Relaxed structures from a DFT study of the reaction Si-CH3 + NH3 → Si-NH2 + CH4 of one molecule with one Si-CH3 bond in porous organosilicate glass (SiCOH) with two methyl groups to three Si (modelled as Si27C18O45H54)

They can include metastable forms, forms that only their symmetry keeps from distorting, and reference structures, such as a clean host or a free molecule. Many lattices were held, and may come from another functional. Learned potentials proposed many of the starting structures, and made any amorphous part.

A cell of the film with the gas or its products, at a minimum along the reaction's path (18 C, 57 H, 1 N, 45 O and 27 Si atoms), relaxed in r2SCAN+rVV10:
148
Lattice="12.8993 0.5674 -0.1927 0.5635 13.8189 0.6323 -0.2116 0.6282 13.1266" pbc="T T T"
H 8.506 2.87 0.314
Si 7.727 0.56 0.399
O 0.833 2.963 0.524
O 10.378 6.859 0.5
H 4.019 0.895 0.808
O 1.021 12.417 0.931
C 7.863 2.294 0.987
H 6.886 2.785 1.033
O 9.713 13.594 1.147
O 2.224 6.095 1.256
O 7.473 10.972 1.266
O 11.15 11.424 1.509
H 4.511 11.902 1.474
O 0.798 0.703 1.854
Si 0.523 2.283 1.948
O 12.639 6.7 1.874
O 7.188 13.542 1.896
H 8.311 2.341 1.986
Si 11.013 6.784 1.994
O 11.883 3.159 2.172
H 1.167 8.884 2.201
Si 10.702 12.837 2.171
Si 6.817 12.009 2.333
Si 0.727 13.026 2.404
O 12.014 13.74 2.409
Si 1.27 6.468 2.522
C 4.997 11.813 2.45
O 10.508 5.387 2.673
H 10.915 9.142 2.689
H 4.742 10.836 2.872
C 1.45 8.222 3.027
C 10.47 8.2 3.023
H 9.381 8.309 2.999
O 1.498 2.915 3.083
H 4.581 12.583 3.109
H 6.369 1.575 3.263
Si 11.246 4.114 3.328
H 2.479 8.449 3.32
H 2.483 11.791 3.618
O 9.975 12.586 3.585
H 0.923 10.965 3.685
C 1.407 11.946 3.721
O 1.681 5.484 3.759
O 7.489 11.7 3.781
H 0.801 8.446 3.881
H 10.768 8.027 4.063
H 5.181 0.664 4.196
O 10.173 3.29 4.177
Si 1.197 4.022 4.245
C 5.967 1.423 4.268
O 12.479 4.605 4.282
H 5.5 2.359 4.594
Si 8.828 12.073 4.631
H 1.212 12.379 4.708
H 9.85 9.87 4.946
H 11.382 14.086 4.857
H 2.228 0.623 5.103
C 11.054 0.747 5.176
H 12.119 1.004 5.188
Si 7.269 0.886 5.45
Si 10.051 2.265 5.439
O 8.465 1.973 5.559
O 1.951 3.618 5.603
C 9.42 10.633 5.596
O 8.473 13.277 5.653
C 2.585 0.867 6.11
H 3.674 0.958 6.073
H 8.589 10.179 6.145
H 10.174 10.941 6.327
H 11.441 13.845 6.614
Si 1.819 2.423 6.719
O 10.53 3.036 6.788
O 6.641 0.717 6.938
H 12.116 5.696 6.885
O 0.239 2.177 7.004
H 2.902 13.852 7.407
Si 11.878 3.379 7.627
H 7.769 3.567 7.906
C 12.067 5.195 7.857
H 8.201 12.152 8.029
O 2.507 2.965 8.082
Si 6.469 1.515 8.341
O 4.999 2.204 8.335
H 11.226 5.62 8.414
H 12.731 12.576 8.481
H 0.085 4.853 8.604
H 8.765 2.332 8.675
C 7.766 2.778 8.662
H 8.513 10.684 8.688
N 8.713 11.678 8.772
H 10.99 12.438 8.872
O 11.763 2.603 9.055
Si 3.694 2.719 9.155
C 11.96 12.814 9.221
H 4.324 5.077 9.34
H 11.908 13.905 9.31
H 7.588 3.234 9.643
H 8.299 11.993 9.648
C 4.051 4.286 10.046
O 7.087 14.19 10.127
O 3.23 1.549 10.188
H 9.489 6.07 10.186
Si 12.046 2.701 10.645
H 3.173 4.62 10.608
O 12.587 10.431 10.687
H 4.881 4.165 10.75
Si 12.393 12.056 10.821
H 8.569 7.372 10.955
O 0.081 3.459 11.089
C 9.192 6.494 11.15
H 3.708 7.264 11.053
O -0.018 0.844 11.329
H 9.85 3.621 11.268
H 7.083 9.434 11.302
H 9.886 1.851 11.389
O 11.508 8.127 11.418
Si 3.498 0.797 11.602
C 10.46 2.766 11.575
O 0.892 12.081 11.616
H 8.576 5.757 11.673
Si 6.945 13.815 11.675
Si 12.499 9.326 11.866
O 7.655 12.383 11.893
O 7.088 1.148 11.951
O 11.23 12.299 11.97
O 1.317 5.571 12.077
C 3.692 7.151 12.14
O 5.395 13.687 12.11
Si 10.649 6.959 12.165
C 6.79 9.701 12.322
H 5.726 9.957 12.306
Si 0.185 4.455 12.357
O 11.635 5.689 12.416
H 4.338 6.31 12.406
O 1.06 8.184 12.408
Si 1.273 13.349 12.536
O 2.867 13.562 12.52
H 4.115 8.057 12.584
H 10.629 2.836 12.656
H 4.564 2.649 12.801
Si 1.989 6.895 12.764
Si 7.772 11.129 12.926
C 3.682 2.019 12.966
H 2.809 2.676 13.03
H 6.928 8.822 12.96
O 9.342 10.727 13.008
O 11.888 10.07 13.192
Si 10.834 11.311 13.2

A cell of the film with the gas or its products, at a minimum along the reaction's path (18 C, 57 H, 1 N, 45 O and 27 Si atoms), relaxed in r2SCAN+rVV10:
148
Lattice="12.8993 0.5674 -0.1927 0.5635 13.8189 0.6323 -0.2116 0.6282 13.1266" pbc="T T T"
H 8.357 2.579 0.199
O 12.049 9.252 0.289
Si 10.953 10.456 0.341
O 0.948 2.772 0.555
H 3.966 0.271 0.703
O 10.295 6.556 0.729
C 7.689 1.979 0.827
H 6.691 2.426 0.801
O 1.206 12.146 0.893
Si 8.258 14.05 0.904
O 7.122 10.561 1.092
O 9.732 13.392 1.139
O 2.097 5.963 1.35
O 7.169 13.156 1.721
O 0.918 0.464 1.809
O 11.057 11.207 1.771
H 8.06 2.044 1.855
H 4.411 11.661 1.913
Si 0.631 2.039 1.952
O 12.548 6.51 2.099
O 11.986 2.896 2.18
Si 10.924 6.477 2.228
Si 10.734 12.739 2.222
Si 6.834 11.65 2.261
Si 0.83 12.793 2.336
O 12.114 13.567 2.256
H 1.102 8.686 2.444
Si 1.198 6.266 2.671
C 5.077 11.553 2.777
O 10.518 5.021 2.861
H 10.651 8.804 2.966
O 1.594 2.648 3.112
C 1.401 7.996 3.241
H 4.87 10.585 3.244
C 10.286 7.826 3.296
H 9.192 7.855 3.287
Si 11.324 3.74 3.407
H 2.44 8.209 3.511
O 7.84 11.315 3.501
H 2.483 11.395 3.489
H 4.839 12.338 3.501
H 0.842 10.782 3.71
C 1.447 11.693 3.669
O 10.066 12.746 3.691
O 1.669 5.221 3.832
H 7.452 2.82 3.88
H 0.777 8.196 4.117
H 5.817 2.191 4.161
O 10.312 2.8 4.232
Si 1.271 3.728 4.292
H 10.61 7.668 4.33
O 12.558 4.212 4.374
Si 8.778 12.162 4.526
C 6.781 2.401 4.636
H 1.393 12.177 4.647
H 12.707 0.982 4.723
H 11.997 13.634 4.935
O 7.896 13.419 5.065
Si 7.488 0.892 5.411
H 6.622 3.17 5.399
Si 10.502 1.746 5.472
H 9.934 10.243 5.524
O 2.085 3.362 5.622
O 9.075 1.048 5.747
C 12.356 14.314 5.71
H 3.062 14.164 5.82
H 4.024 0.888 5.909
H 5.878 5.645 5.919
C 9.378 11.106 5.902
C 2.968 0.687 6.118
H 4.451 4.769 6.532
H 8.545 10.739 6.509
H 10.042 11.682 6.555
H 12.624 13.732 6.598
Si 2.131 2.19 6.764
O 10.881 2.583 6.812
C 5.358 5.305 6.816
H 12.317 5.318 6.824
O 0.603 1.837 7.188
H 6.012 4.643 7.386
H 5.09 6.171 7.424
H 3.486 13.688 7.477
O 7.302 14.383 7.451
Si 12.173 3.037 7.69
C 12.269 4.869 7.82
O 2.901 2.834 8.035
H 8.922 2.108 8.088
Si 6.715 1.209 8.306
H 11.39 5.275 8.332
N 7.999 2.302 8.46
O 5.346 2.025 8.574
H 0.256 4.606 8.577
H 11.969 12.29 8.575
O 11.97 2.329 9.141
Si 3.938 2.485 9.232
H 8.054 2.9 9.275
H 10.347 12.189 9.294
C 11.363 12.568 9.443
H 11.318 13.662 9.486
H 4.508 4.82 9.666
O 7.302 13.763 9.968
O 3.316 1.241 10.082
C 4.18 3.976 10.281
H 9.566 5.758 10.39
Si 12.166 2.528 10.733
H 3.25 4.262 10.783
O 12.355 10.278 10.87
H 4.943 3.803 11.048
Si 12.097 11.894 10.98
O 0.061 3.375 11.144
H 8.516 6.968 11.141
H 9.89 3.306 11.243
H 3.679 7.225 11.211
H 7.453 9.018 11.193
C 9.209 6.149 11.348
H 10.028 1.546 11.408
O 0.21 0.792 11.519
O 0.62 12.039 11.51
Si 7.052 13.404 11.512
C 10.539 2.497 11.593
O 11.391 7.943 11.656
O 7.741 11.981 11.824
H 8.649 5.358 11.858
H 5.904 9.447 11.925
O 5.476 13.288 11.858
Si 12.38 9.162 12.047
O 1.308 5.461 12.144
C 6.961 9.262 12.139
Si 4.124 14.171 12.056
O 2.912 13.098 12.218
C 3.638 7.091 12.296
O 11.09 12.119 12.26
Si 10.61 6.713 12.391
O 7.709 14.577 12.438
Si 0.219 4.311 12.45
O 0.978 8.064 12.482
Si 1.319 13.13 12.47
O 11.679 5.507 12.631
H 4.289 6.253 12.56
H 10.656 2.602 12.678
H 4.526 2.125 12.821
H 4.038 7.993 12.768
H 7.034 8.395 12.802
C 3.661 1.457 12.894
Si 1.924 6.793 12.864
Si 7.727 10.749 12.887
H 2.763 2.081 12.955
O 9.275 10.447 13.283

A cell of the film after the reaction, with the volatile product taken out (17 C, 53 H, 1 N, 45 O and 27 Si atoms), relaxed in r2SCAN+rVV10:
143
Lattice="12.8993 0.5674 -0.1927 0.5635 13.8189 0.6323 -0.2116 0.6282 13.1266" pbc="T T T"
H 8.317 2.589 0.179
O 12.053 9.236 0.281
Si 10.965 10.447 0.339
O 0.927 2.762 0.561
H 3.971 0.3 0.711
O 10.278 6.537 0.694
C 7.727 1.97 0.862
H 6.721 2.394 0.937
O 1.225 12.135 0.911
Si 8.278 14.046 0.921
O 7.136 10.556 1.102
O 9.749 13.373 1.136
O 2.087 5.964 1.354
O 7.188 13.15 1.736
O 0.917 0.461 1.822
H 8.194 2.035 1.85
O 11.071 11.188 1.774
H 4.42 11.672 1.906
Si 0.617 2.034 1.961
O 12.527 6.495 2.076
O 11.969 2.88 2.189
Si 10.901 6.463 2.197
Si 10.745 12.72 2.225
Si 6.842 11.645 2.269
O 12.124 13.548 2.269
H 1.046 8.685 2.429
Si 0.841 12.785 2.352
Si 1.17 6.267 2.663
O 10.495 5.011 2.837
C 5.081 11.556 2.772
H 10.62 8.795 2.913
O 1.574 2.657 3.117
C 10.252 7.82 3.247
H 9.158 7.851 3.223
C 1.352 8.002 3.227
H 4.864 10.588 3.235
Si 11.304 3.739 3.405
H 2.387 8.227 3.499
O 7.836 11.303 3.517
H 2.502 11.405 3.515
H 4.845 12.34 3.499
H 0.866 10.777 3.731
C 1.463 11.693 3.69
O 10.067 12.729 3.691
H 7.402 2.775 3.846
O 1.64 5.233 3.832
H 0.723 8.197 4.102
H 5.777 2.19 4.244
O 10.293 2.809 4.242
Si 1.247 3.739 4.294
H 10.561 7.675 4.288
O 12.534 4.223 4.371
Si 8.781 12.153 4.534
H 12.705 1.005 4.709
C 6.772 2.391 4.652
H 1.399 12.18 4.666
H 12 13.65 4.926
O 7.902 13.413 5.071
H 2.491 0.363 5.176
Si 7.491 0.883 5.42
H 6.677 3.181 5.405
Si 10.499 1.75 5.476
H 9.937 10.234 5.529
O 2.061 3.376 5.625
C 12.359 14.33 5.702
O 9.077 1.042 5.753
H 4.015 0.896 5.906
C 9.387 11.101 5.909
C 2.957 0.699 6.109
H 8.558 10.74 6.525
H 10.06 11.677 6.554
H 12.638 13.747 6.585
Si 2.124 2.202 6.762
O 10.877 2.582 6.82
H 12.3 5.322 6.862
O 0.599 1.844 7.195
H 3.469 13.698 7.465
O 7.309 14.371 7.462
Si 12.168 3.032 7.702
C 12.25 4.863 7.854
O 2.902 2.841 8.031
H 8.925 2.111 8.089
Si 6.717 1.212 8.311
H 11.364 5.256 8.363
N 8.002 2.304 8.461
O 5.346 2.03 8.562
H 0.231 4.601 8.62
H 11.99 12.282 8.58
O 11.97 2.308 9.147
Si 3.942 2.493 9.226
H 8.048 2.926 9.257
H 10.37 12.193 9.304
C 11.388 12.568 9.448
H 11.349 13.662 9.487
H 4.526 4.83 9.644
O 7.301 13.777 9.984
O 3.323 1.256 10.089
C 4.193 3.991 10.264
H 9.585 5.759 10.341
Si 12.163 2.515 10.738
H 3.264 4.286 10.763
O 12.367 10.272 10.865
H 4.954 3.82 11.033
Si 12.118 11.89 10.986
O 0.072 3.355 11.143
H 8.533 6.973 11.079
H 9.895 3.32 11.237
H 3.692 7.206 11.225
H 7.463 9.046 11.177
C 9.216 6.149 11.295
H 10.012 1.558 11.404
O 0.192 0.774 11.539
O 0.644 12.022 11.527
Si 7.057 13.42 11.529
C 10.533 2.504 11.592
O 11.394 7.937 11.636
H 8.643 5.36 11.792
O 7.745 11.996 11.839
H 5.912 9.454 11.919
O 5.481 13.308 11.879
Si 12.385 9.151 12.037
C 6.971 9.273 12.127
Si 4.129 14.192 12.067
O 1.314 5.443 12.153
O 2.92 13.117 12.232
C 3.643 7.074 12.309
O 11.108 12.113 12.264
Si 0.217 4.298 12.447
Si 10.607 6.703 12.357
O 0.982 8.048 12.469
Si 1.328 13.123 12.487
O 7.717 14.59 12.457
O 11.672 5.497 12.603
H 4.291 6.235 12.579
H 10.645 2.61 12.678
H 4.536 2.148 12.824
H 4.042 7.976 12.782
H 7.053 8.398 12.779
C 3.668 1.485 12.9
Si 1.925 6.78 12.867
Si 7.734 10.755 12.889
H 2.773 2.112 12.961
O 9.284 10.447 13.276

A cell of the film after the reaction, with the volatile product taken out (17 C, 53 H, 1 N, 45 O and 27 Si atoms), relaxed in r2SCAN+rVV10:
143
Lattice="12.8993 0.5674 -0.1927 0.5635 13.8189 0.6323 -0.2116 0.6282 13.1266" pbc="T T T"
H 8.189 2.589 0.183
O 11.925 9.228 0.295
Si 10.837 10.439 0.343
O 0.8 2.757 0.589
H 3.848 0.291 0.73
O 10.142 6.509 0.697
C 7.598 1.971 0.865
H 6.592 2.394 0.937
O 1.103 12.125 0.932
Si 8.15 14.045 0.927
O 7.01 10.56 1.096
O 9.619 13.371 1.148
O 1.944 5.949 1.382
O 7.055 13.153 1.74
O 0.784 0.453 1.845
O 10.935 11.183 1.777
H 8.063 2.037 1.854
H 4.29 11.66 1.899
Si 0.484 2.026 1.987
O 12.38 6.491 2.101
O 11.834 2.872 2.212
Si 10.753 6.449 2.205
Si 10.613 12.714 2.235
Si 6.712 11.644 2.267
O 11.995 13.537 2.281
Si 0.712 12.775 2.371
H 0.9 8.676 2.451
Si 1.024 6.258 2.688
C 4.95 11.546 2.767
O 10.353 4.999 2.855
H 10.44 8.787 2.884
O 1.436 2.647 3.148
H 8.984 7.832 3.184
C 10.078 7.814 3.228
C 1.208 7.993 3.25
H 4.739 10.575 3.226
Si 11.164 3.73 3.426
H 2.244 8.218 3.52
O 7.706 11.299 3.513
H 2.364 11.379 3.526
H 4.708 12.327 3.495
C 1.331 11.683 3.71
O 9.938 12.721 3.701
H 7.294 2.752 3.839
H 0.722 10.776 3.763
O 1.494 5.225 3.86
H 0.581 8.19 4.126
H 5.66 2.207 4.264
O 10.157 2.797 4.266
Si 1.104 3.731 4.323
H 10.37 7.691 4.276
O 12.39 4.216 4.395
Si 8.649 12.141 4.537
H 12.581 1.003 4.733
C 6.667 2.386 4.656
H 1.285 12.177 4.684
H 11.88 13.648 4.935
O 7.771 13.4 5.079
Si 7.364 0.871 5.427
H 6.603 3.183 5.405
Si 10.368 1.735 5.496
H 9.807 10.218 5.515
O 1.914 3.37 5.656
C 12.235 14.323 5.717
O 8.951 1.016 5.769
H 2.935 14.176 5.845
H 3.889 0.908 5.942
C 9.25 11.076 5.905
C 2.833 0.7 6.144
H 8.419 10.701 6.508
H 9.915 11.646 6.563
H 12.511 13.734 6.597
Si 1.986 2.197 6.793
O 10.742 2.564 6.844
H 12.189 5.306 6.898
O 0.463 1.827 7.226
H 3.353 13.7 7.503
O 7.17 14.365 7.464
Si 12.03 3.014 7.731
C 12.115 4.844 7.887
H 8.783 2.121 8.09
O 2.755 2.843 8.064
Si 6.578 1.214 8.31
N 7.855 2.318 8.445
H 11.218 5.239 8.377
O 5.203 2.024 8.565
H 11.909 12.284 8.592
H 0.083 4.579 8.674
O 11.83 2.294 9.177
Si 3.807 2.489 9.245
H 7.888 2.961 9.226
H 10.278 12.17 9.29
C 11.29 12.555 9.453
H 11.236 13.649 9.5
H 4.409 4.82 9.669
O 7.175 13.784 9.989
O 3.193 1.25 10.11
C 4.071 3.981 10.287
H 9.481 5.786 10.317
Si 12.041 2.5 10.766
H 3.146 4.282 10.789
O 12.252 10.258 10.88
Si 12.005 11.876 10.996
H 4.832 3.803 11.054
H 8.404 6.955 11.093
O -0.04 3.336 11.168
H 7.323 9.021 11.191
H 9.782 3.316 11.286
C 9.103 6.137 11.283
H 3.577 7.194 11.268
H 9.89 1.553 11.439
O 0.53 12.005 11.548
Si 6.935 13.419 11.532
O 0.072 0.757 11.555
C 10.418 2.494 11.631
O 11.274 7.925 11.654
H 8.545 5.322 11.754
O 7.622 11.992 11.832
H 5.778 9.444 11.937
O 5.36 13.304 11.887
Si 12.263 9.139 12.055
C 6.838 9.265 12.14
Si 4.007 14.184 12.085
O 1.191 5.432 12.174
O 10.988 12.103 12.268
O 2.803 13.104 12.257
Si 10.483 6.686 12.362
C 3.52 7.061 12.353
Si 0.096 4.285 12.467
O 0.859 8.038 12.493
Si 1.21 13.108 12.508
O 7.595 14.586 12.462
O 11.548 5.481 12.612
H 4.165 6.22 12.627
H 10.537 2.59 12.717
H 4.414 2.14 12.844
H 3.917 7.962 12.828
H 6.922 8.399 12.804
C 3.546 1.476 12.919
Si 1.797 6.768 12.896
Si 7.607 10.752 12.886
H 2.65 2.104 12.978
O 9.156 10.44 13.271

A cell of the film after the gas was taken out (18 C, 54 H, 45 O and 27 Si atoms), relaxed in r2SCAN+rVV10:
144
Lattice="12.8993 0.5674 -0.1927 0.5635 13.8189 0.6323 -0.2116 0.6282 13.1266" pbc="T T T"
H 8.447 2.786 0.222
Si 7.665 0.481 0.359
O 0.789 2.92 0.508
O 10.344 6.826 0.499
H 3.939 0.749 0.781
C 7.809 2.226 0.914
O 0.971 12.348 0.905
H 6.834 2.721 0.958
O 9.652 13.516 1.121
O 2.189 6.086 1.227
O 7.43 10.904 1.294
O 11.11 11.358 1.502
H 4.463 11.829 1.476
O 0.738 0.651 1.818
Si 0.478 2.232 1.928
H 8.268 2.293 1.907
O 12.611 6.677 1.866
O 7.13 13.481 1.88
Si 10.984 6.759 1.991
Si 10.648 12.773 2.148
O 11.842 3.12 2.163
H 1.137 8.851 2.227
Si 6.766 11.954 2.343
Si 0.668 12.973 2.373
O 11.954 13.691 2.37
Si 1.246 6.432 2.507
C 4.946 11.753 2.456
O 10.486 5.361 2.671
H 10.878 9.12 2.694
H 4.692 10.779 2.887
C 1.431 8.178 3.04
C 10.436 8.174 3.02
H 9.346 8.279 2.986
O 1.462 2.851 3.063
H 4.524 12.529 3.104
H 6.359 1.626 3.25
Si 11.219 4.084 3.32
H 2.464 8.403 3.322
H 2.416 11.734 3.597
O 9.932 12.512 3.564
O 1.666 5.425 3.723
H 0.849 10.923 3.672
C 1.342 11.9 3.699
O 7.433 11.673 3.799
H 0.794 8.388 3.905
H 5.166 0.674 4.134
H 10.726 8.001 4.062
C 5.941 1.441 4.243
O 10.141 3.275 4.176
Si 1.178 3.968 4.219
O 12.461 4.565 4.267
H 5.456 2.361 4.585
Si 8.78 12.056 4.629
H 1.15 12.344 4.682
H 11.315 14.075 4.807
H 9.548 9.76 5.032
H 2.242 0.569 5.075
H 12.064 0.969 5.138
Si 7.232 0.888 5.431
Si 10.012 2.242 5.43
O 8.424 1.979 5.571
O 1.939 3.566 5.575
C 9.362 10.645 5.644
O 8.462 13.304 5.603
C 11.561 14.537 5.765
H 3.682 0.924 6.048
C 2.593 0.819 6.082
H 10.292 10.905 6.16
H 8.617 10.39 6.403
H 11.39 13.801 6.557
Si 1.812 2.368 6.689
O 10.521 2.984 6.784
O 6.59 0.693 6.908
H 12.11 5.635 6.869
O 0.23 2.114 6.966
H 2.922 13.802 7.381
Si 11.88 3.319 7.606
C 12.07 5.133 7.84
H 7.744 3.493 7.958
O 2.491 2.908 8.058
Si 6.44 1.433 8.341
O 4.976 2.135 8.371
H 11.229 5.552 8.403
H 12.499 12.546 8.445
H 0.09 4.794 8.581
H 8.745 2.234 8.681
C 7.746 2.681 8.691
H 10.79 12.362 8.895
O 11.779 2.533 9.031
Si 3.651 2.643 9.158
C 11.758 12.756 9.222
H 11.675 13.844 9.318
H 4.263 5.001 9.384
H 7.578 3.108 9.687
C 3.986 4.199 10.076
O 7.064 14.071 10.089
O 3.155 1.461 10.162
H 9.426 6.033 10.19
Si 12.021 2.665 10.625
H 3.102 4.521 10.634
O 12.498 10.387 10.661
H 4.811 4.072 10.786
Si 12.27 12.004 10.81
H 3.654 7.217 11.009
H 8.507 7.326 10.975
O 0.037 3.434 11.07
H 9.811 3.582 11.205
C 9.135 6.449 11.159
H 9.843 1.813 11.324
O -0.038 0.829 11.353
O 11.458 8.074 11.404
H 6.995 9.317 11.369
C 10.415 2.727 11.522
O 0.766 12.067 11.559
Si 6.9 13.699 11.637
H 8.526 5.705 11.683
Si 12.446 9.277 11.842
O 7.022 1.048 11.915
O 7.605 12.277 11.905
O 11.119 12.225 11.966
O 5.34 13.58 12.046
O 1.265 5.54 12.069
C 3.645 7.113 12.098
Si 10.598 6.913 12.165
Si 4.005 14.501 12.192
Si 0.138 4.419 12.347
O 11.585 5.642 12.414
H 4.29 6.271 12.365
O 1.02 8.156 12.359
C 6.716 9.609 12.386
H 5.655 9.877 12.374
H 4.075 8.02 12.531
Si 1.211 13.293 12.509
O 2.811 13.44 12.464
H 10.565 2.796 12.606
Si 1.946 6.868 12.734
H 4.504 2.51 12.798
C 3.617 1.883 12.944
H 2.746 2.543 13.003
H 6.85 8.743 13.042
O 9.282 10.625 13.044
Si 7.712 11.04 12.954
O 11.846 10.013 13.175
Si 10.766 11.232 13.206

A cell of the film with the gas or its products, at a minimum along the reaction's path (18 C, 57 H, 1 N, 45 O and 27 Si atoms), relaxed in r2SCAN+rVV10:
148
Lattice="12.8993 0.5674 -0.1927 0.5635 13.8189 0.6323 -0.2116 0.6282 13.1266" pbc="T T T"
H 8.231 2.699 -0.009
O 0.985 2.91 0.459
H 4.113 0.486 0.635
O 10.325 6.724 0.562
C 7.734 2.075 0.741
O 1.218 12.329 0.825
Si 8.306 14.138 0.839
H 6.722 2.459 0.897
O 7.228 10.65 1.045
O 9.786 13.488 1.05
O 2.096 6.069 1.238
O 11.175 11.339 1.636
H 8.286 2.188 1.679
O 7.235 13.243 1.68
O 0.937 0.636 1.757
H 4.486 11.754 1.776
Si 0.649 2.214 1.871
O 12.549 6.711 1.99
O 11.999 3.082 2.072
Si 10.923 6.663 2.075
Si 10.794 12.843 2.132
Si 6.894 11.731 2.203
O 12.143 13.718 2.21
H 1.171 8.852 2.254
Si 0.859 12.963 2.279
Si 1.207 6.437 2.549
O 10.518 5.211 2.716
C 5.12 11.634 2.662
H 10.615 8.996 2.783
O 1.596 2.842 3.033
H 9.147 8.048 3.049
C 10.239 8.019 3.105
C 1.457 8.177 3.068
H 4.89 10.662 3.109
Si 11.319 3.936 3.283
H 2.502 8.37 3.327
H 2.543 11.601 3.433
H 4.863 12.415 3.385
O 7.862 11.397 3.474
H 0.92 10.931 3.619
C 1.495 11.862 3.601
O 10.114 12.798 3.594
H 7.343 2.814 3.672
O 1.656 5.416 3.741
H 0.842 8.418 3.941
H 5.746 2.186 4.114
O 10.298 2.999 4.101
Si 1.255 3.925 4.207
H 10.519 7.874 4.154
O 12.54 4.412 4.265
C 6.736 2.447 4.503
Si 8.842 12.235 4.464
H 12.72 1.206 4.618
H 1.408 12.332 4.584
H 12.009 13.851 4.857
O 7.992 13.502 5.023
H 2.494 0.561 5.092
H 6.609 3.274 5.21
Si 7.527 1.005 5.329
Si 10.513 1.978 5.367
H 10.017 10.314 5.43
O 2.051 3.561 5.549
C 12.37 14.545 5.619
O 9.096 1.268 5.657
H 4.011 1.082 5.847
C 9.476 11.179 5.825
C 2.95 0.887 6.033
H 8.662 10.816 6.459
H 10.163 11.753 6.455
H 12.643 13.978 6.515
O 6.797 0.693 6.747
Si 2.116 2.389 6.689
O 10.899 2.863 6.67
H 12.4 5.549 6.821
O 0.598 2.031 7.139
H 3.449 13.88 7.382
Si 12.162 3.25 7.612
C 12.307 5.074 7.803
H 8.124 3.322 7.943
O 2.898 3.025 7.96
Si 6.722 1.314 8.246
H 11.424 5.492 8.298
O 5.312 2.102 8.389
H 12.161 12.411 8.454
H 9.081 1.977 8.565
C 8.105 2.467 8.627
H 0.284 4.768 8.596
O 11.901 2.509 9.041
Si 3.97 2.648 9.116
H 10.524 12.38 9.14
C 11.551 12.719 9.308
H 11.551 13.815 9.344
H 4.657 4.968 9.488
H 7.982 2.849 9.647
O 7.301 13.868 9.904
O 3.347 1.449 10.029
C 4.325 4.143 10.126
H 9.682 5.851 10.24
H 4.016 10.186 10.298
Si 12.136 2.673 10.632
H 3.431 4.471 10.666
O 12.468 10.402 10.733
H 5.115 3.952 10.861
H 8.651 7.138 10.883
Si 12.221 12.019 10.862
O 0.081 3.489 11.051
H 3.807 7.137 11.142
H 7.501 9.084 11.15
H 9.886 3.478 11.202
C 9.296 6.301 11.16
N 3.786 10.351 11.277
O 0.156 0.897 11.375
H 10.011 1.717 11.365
H 2.792 10.141 11.372
H 3.873 11.355 11.426
Si 7.055 13.497 11.448
C 10.535 2.665 11.537
O 11.489 8.07 11.517
O 0.748 12.125 11.46
H 8.678 5.558 11.673
O 7.703 12.054 11.736
O 5.473 13.442 11.788
Si 12.477 9.285 11.911
O 1.344 5.579 12.019
H 5.977 9.439 11.985
Si 4.166 14.389 12.005
C 7.056 9.305 12.125
O 11.179 12.248 12.111
Si 10.67 6.858 12.242
C 3.723 7.118 12.232
O 2.941 13.337 12.197
Si 0.253 4.438 12.346
O 1.081 8.192 12.342
Si 1.343 13.292 12.404
O 7.739 14.65 12.378
O 11.719 5.645 12.531
H 10.684 2.768 12.618
H 4.343 6.298 12.607
H 4.117 8.067 12.604
H 4.631 2.341 12.72
C 3.769 1.676 12.833
Si 1.987 6.894 12.754
H 7.231 8.45 12.786
Si 7.785 10.833 12.813
H 2.877 2.304 12.934
O 9.361 10.606 13.157
O 11.926 10.013 13.271
Si 10.833 11.222 13.33
